Relaxed structures from a DFT study of CCCC adsorbed on Al/Sc-terminated Al3Sc(111)

They can include metastable forms and reference structures, such as a clean host or a free molecule. Learned potentials proposed many of the starting structures, and made any amorphous part.

A slab (Al48C4Sc16), relaxed in rev-vdW-DF2 with the first 32 atoms held:
68
Lattice="11.5808 0 0 -5.7904 10.0292 0 0 0 22.5" pbc="T T F"
Sc 0 0 6
Al 2.895 0 6
Sc 5.79 0 6
Al 8.686 0 6
Al -1.448 2.507 6
Al 1.448 2.507 6
Al 4.343 2.507 6
Al 7.238 2.507 6
Sc -2.895 5.015 6
Al 0 5.015 6
Sc 2.895 5.015 6
Al 5.79 5.015 6
Al -4.343 7.522 6
Al -1.448 7.522 6
Al 1.448 7.522 6
Al 4.343 7.522 6
Al 1.448 0.836 8.364
Al 4.343 0.836 8.364
Al 7.238 0.836 8.364
Al 10.133 0.836 8.364
Sc 0 3.343 8.364
Al 2.895 3.343 8.364
Sc 5.79 3.343 8.364
Al 8.686 3.343 8.364
Al -1.448 5.85 8.364
Al 1.448 5.85 8.364
Al 4.343 5.85 8.364
Al 7.238 5.85 8.364
Sc -2.895 8.358 8.364
Al 0 8.358 8.364
Sc 2.895 8.358 8.364
Al 5.79 8.358 8.364
Al 5.776 1.688 10.735
Sc 8.655 1.66 10.729
Al -1.45 4.147 10.743
Al 4.365 4.176 10.729
Al 7.206 4.163 10.746
Al 2.899 6.721 10.735
Al 1.449 9.186 10.727
Al 4.306 9.181 10.748
Al -0.03 1.695 10.751
Sc 2.868 1.678 10.753
Al 1.391 4.15 10.777
Al -2.893 6.708 10.76
Sc -0.012 6.664 10.754
Sc 5.786 6.687 10.8
Al -4.331 9.19 10.758
Al -1.498 9.169 10.771
Sc 5.796 0.011 13.026
Sc 11.575 0 13.037
Sc 2.922 5.04 13.049
Sc 8.681 5.014 13.044
Al 4.436 2.49 13.06
Al 1.468 7.63 13.06
Al 10.107 2.496 13.188
Al -4.284 7.568 13.197
Al 7.216 2.535 13.255
Al -1.471 7.539 13.278
Al -2.904 10.002 13.285
Al 2.907 9.999 13.259
Al 1.39 2.432 13.377
Al -0.096 4.999 13.359
Al 5.866 5.029 13.438
Al 4.401 7.59 13.445
C 1.305 4.107 14.507
C 4.482 5.934 14.617
C 2.317 4.693 15.172
C 3.436 5.336 15.218

A slab (Al48C4Sc16), relaxed in rev-vdW-DF2 with the first 32 atoms held:
68
Lattice="11.5808 0 0 -5.7904 10.0292 0 0 0 22.5" pbc="T T F"
Sc 0 0 6
Al 2.895 0 6
Sc 5.79 0 6
Al 8.686 0 6
Al -1.448 2.507 6
Al 1.448 2.507 6
Al 4.343 2.507 6
Al 7.238 2.507 6
Sc -2.895 5.015 6
Al 0 5.015 6
Sc 2.895 5.015 6
Al 5.79 5.015 6
Al -4.343 7.522 6
Al -1.448 7.522 6
Al 1.448 7.522 6
Al 4.343 7.522 6
Al 1.448 0.836 8.364
Al 4.343 0.836 8.364
Al 7.238 0.836 8.364
Al 10.133 0.836 8.364
Sc 0 3.343 8.364
Al 2.895 3.343 8.364
Sc 5.79 3.343 8.364
Al 8.686 3.343 8.364
Al -1.448 5.85 8.364
Al 1.448 5.85 8.364
Al 4.343 5.85 8.364
Al 7.238 5.85 8.364
Sc -2.895 8.358 8.364
Al 0 8.358 8.364
Sc 2.895 8.358 8.364
Al 5.79 8.358 8.364
Sc 2.902 1.677 10.694
Al 4.394 4.146 10.749
Al 1.483 4.161 10.68
Al -2.933 6.684 10.7
Al 2.894 6.711 10.734
Sc 5.764 6.691 10.745
Al -1.447 9.226 10.733
Al 0.015 1.718 10.752
Al 5.803 1.669 10.814
Sc 8.708 1.71 10.779
Al -1.424 4.179 10.764
Al 7.211 4.169 10.777
Sc -0.006 6.678 10.756
Al -4.327 9.182 10.775
Al 1.465 9.189 10.833
Al 4.298 9.208 10.775
Sc 11.534 0.035 13.045
Al 0.165 4.876 13.034
Sc 2.929 5.001 12.997
Al -1.772 7.697 12.998
Sc -2.904 5.074 13.107
Al 2.783 0.066 13.22
Al 1.472 2.495 13.217
Al 7.152 2.503 13.216
Al 8.678 0.002 13.281
Al 4.352 2.505 13.261
Al 5.764 4.98 13.257
Al 1.479 7.456 13.338
Al 4.286 7.542 13.275
Al 7.138 7.577 13.262
Sc -0.053 9.875 13.273
Al -1.425 2.497 13.533
C -0.31 7.983 14.422
C -1.298 4.214 14.467
C -1.111 5.495 14.772
C -0.82 6.789 14.776

A slab (Al48C4Sc16), relaxed in rev-vdW-DF2 with the first 32 atoms held:
68
Lattice="11.5808 0 0 -5.7904 10.0292 0 0 0 22.5" pbc="T T F"
Sc 0 0 6
Al 2.895 0 6
Sc 5.79 0 6
Al 8.686 0 6
Al -1.448 2.507 6
Al 1.448 2.507 6
Al 4.343 2.507 6
Al 7.238 2.507 6
Sc -2.895 5.015 6
Al 0 5.015 6
Sc 2.895 5.015 6
Al 5.79 5.015 6
Al -4.343 7.522 6
Al -1.448 7.522 6
Al 1.448 7.522 6
Al 4.343 7.522 6
Al 1.448 0.836 8.364
Al 4.343 0.836 8.364
Al 7.238 0.836 8.364
Al 10.133 0.836 8.364
Sc 0 3.343 8.364
Al 2.895 3.343 8.364
Sc 5.79 3.343 8.364
Al 8.686 3.343 8.364
Al -1.448 5.85 8.364
Al 1.448 5.85 8.364
Al 4.343 5.85 8.364
Al 7.238 5.85 8.364
Sc -2.895 8.358 8.364
Al 0 8.358 8.364
Sc 2.895 8.358 8.364
Al 5.79 8.358 8.364
Al -0.004 1.69 10.73
Sc 2.875 1.662 10.742
Sc 8.697 1.663 10.743
Al -1.423 4.162 10.744
Al 4.351 4.172 10.746
Sc -0.007 6.682 10.695
Al -4.334 9.172 10.73
Al 4.324 9.172 10.729
Al 1.404 4.159 10.753
Al 7.212 4.168 10.753
Al -2.897 6.722 10.76
Al 2.882 6.722 10.761
Sc 5.785 6.677 10.769
Al -1.474 9.188 10.808
Al 1.462 9.188 10.803
Al 5.786 1.708 10.852
Sc -2.892 5.025 13.027
Sc 2.878 5.025 13.032
Sc 5.785 10.025 13.01
Al -1.397 2.543 13.172
Al 1.382 2.536 13.173
Al -1.468 7.455 13.184
Al 1.462 7.468 13.177
Sc -0.005 10.017 13.204
Al 4.216 2.584 13.27
Al 7.361 2.583 13.281
Al 5.785 4.925 13.262
Al -0.015 4.987 13.252
Al -4.32 7.547 13.263
Al 4.315 7.535 13.256
Al -2.995 10.003 13.346
Al 2.979 9.992 13.344
C 4.041 0.936 14.552
C 7.531 0.926 14.553
C 5.135 0.755 15.282
C 6.435 0.751 15.284

A slab (Al48C4Sc16), relaxed in rev-vdW-DF2 with the first 32 atoms held:
68
Lattice="11.5808 0 0 -5.7904 10.0292 0 0 0 22.5" pbc="T T F"
Sc 0 0 6
Al 2.895 0 6
Sc 5.79 0 6
Al 8.686 0 6
Al -1.448 2.507 6
Al 1.448 2.507 6
Al 4.343 2.507 6
Al 7.238 2.507 6
Sc -2.895 5.015 6
Al 0 5.015 6
Sc 2.895 5.015 6
Al 5.79 5.015 6
Al -4.343 7.522 6
Al -1.448 7.522 6
Al 1.448 7.522 6
Al 4.343 7.522 6
Al 1.448 0.836 8.364
Al 4.343 0.836 8.364
Al 7.238 0.836 8.364
Al 10.133 0.836 8.364
Sc 0 3.343 8.364
Al 2.895 3.343 8.364
Sc 5.79 3.343 8.364
Al 8.686 3.343 8.364
Al -1.448 5.85 8.364
Al 1.448 5.85 8.364
Al 4.343 5.85 8.364
Al 7.238 5.85 8.364
Sc -2.895 8.358 8.364
Al 0 8.358 8.364
Sc 2.895 8.358 8.364
Al 5.79 8.358 8.364
Sc 2.896 1.711 10.739
Sc 8.693 1.661 10.716
Al 1.427 4.163 10.748
Al 4.368 4.179 10.736
Al -2.908 6.718 10.748
Sc 0.02 6.678 10.683
Al -4.359 9.193 10.706
Al -0.011 1.722 10.754
Al 5.796 1.71 10.824
Al -1.449 4.175 10.776
Al 7.242 4.163 10.807
Al 2.901 6.713 10.763
Sc 5.797 6.676 10.785
Al -1.504 9.198 10.79
Al 1.448 9.198 10.752
Al 4.284 9.157 10.765
Sc 11.498 0.018 13.013
Sc 2.917 4.973 13.033
Al -1.167 7.344 12.991
Al 2.643 0.128 13.111
Sc -0.027 9.969 13.145
Al 1.369 2.537 13.228
Al 7.254 2.521 13.233
Al 0.062 4.9 13.164
Al 5.747 4.912 13.235
Sc -2.906 5.164 13.23
Al 1.565 7.509 13.2
Al 10.11 2.541 13.285
Al 4.319 7.531 13.315
Al 2.879 10.018 13.277
Al 7.133 7.628 13.357
Al 4.313 2.5 13.501
C -2.641 7.072 14.353
C 4.146 0.82 14.52
C -2.049 8.258 14.675
C -1.843 9.57 14.787
